Relaxed point defects in Co5Ga (C2/m)

Each is one defect in a periodic cell, named by the atoms that it adds and removes. Nearby atoms may have rearranged, and its site needn't be the most stable one. Unless it was free, the lattice is the bulk crystal's, which may come from another functional.

One interstitial Al atom (AlCo60Ga12, net moment 101.8 μB), relaxed in r2SCAN with the lattice free:
73
Lattice="-4.8625 0.0003 -9.6145 10.4283 5.4117 4.814 20.8592 -0.0042 9.6271" pbc="T T T"
Co 0.672 1.618 -6.602
Co 3.431 1.66 -5.675
Co 1.597 2.59 -4.848
Co 3.871 3.603 -4.059
Co 6.429 0.036 -3.254
Co 6.369 3.635 -3.244
Co 2.522 1.63 -3.079
Ga 8.802 0.04 -2.448
Ga 4.84 1.829 -2.412
Ga 8.771 3.643 -2.434
Co 11.125 0.227 -1.795
Co 7.208 1.835 -1.615
Co 11.216 3.655 -1.63
Co 5.659 0.027 -0.815
Al 13.836 0.195 -0.79
Co 9.603 1.9 -0.816
Co 5.638 3.638 -0.79
Co 13.675 3.642 -0.775
Co 9.591 5.384 -0.794
Co 8.006 0.028 -0.082
Co 0.092 0.042 0.026
Co 4.029 1.823 -0.027
Co 12.021 1.884 -0.027
Co 7.956 3.637 -0.016
Co 12.023 5.41 -0.027
Co 6.389 1.815 0.708
Co 10.371 3.642 0.722
Co 2.406 0.018 0.753
Co 10.164 0.234 0.822
Co 14.468 1.935 0.818
Co 14.457 5.39 0.756
Co 8.728 5.351 1.548
Co 16.858 1.845 1.569
Co 8.743 1.944 1.56
Co 12.823 3.653 1.583
Co 12.934 0.212 1.737
Ga 15.268 0.033 2.4
Ga 19.214 1.825 2.363
Ga 11.206 1.881 2.41
Ga 15.284 3.657 2.394
Ga 11.195 5.409 2.408
Ga 7.116 3.621 2.49
Co 17.632 0.03 3.2
Co 9.647 3.629 3.237
Co 17.692 3.647 3.193
Co 13.67 1.901 3.275
Co 13.668 5.388 3.278
Co 12.106 0.053 4.04
Co 16.085 1.855 3.996
Co 20.169 3.629 4.028
Co 12.07 3.643 4.058
Co 18.436 1.846 4.727
Co 14.461 0.047 4.78
Co 10.49 1.842 4.819
Co 14.458 3.643 4.782
Co 22.373 4.646 4.826
Co 16.814 0.047 5.519
Co 16.847 3.655 5.492
Co 20.613 1.664 5.62
Co 12.834 1.85 5.564
Co 15.243 1.902 6.29
Co 19.291 3.648 6.308
Co 15.242 5.382 6.288
Ga 17.698 1.919 7.107
Ga 21.775 3.616 7.08
Ga 17.725 5.402 7.147
Co 20.157 1.926 8.002
Co 24.098 3.637 8.039
Co 20.175 5.343 8.013
Co 22.528 1.818 8.858
Co 20.957 3.641 9.579
Co 23.276 3.641 10.357
Co 25.667 3.635 11.154
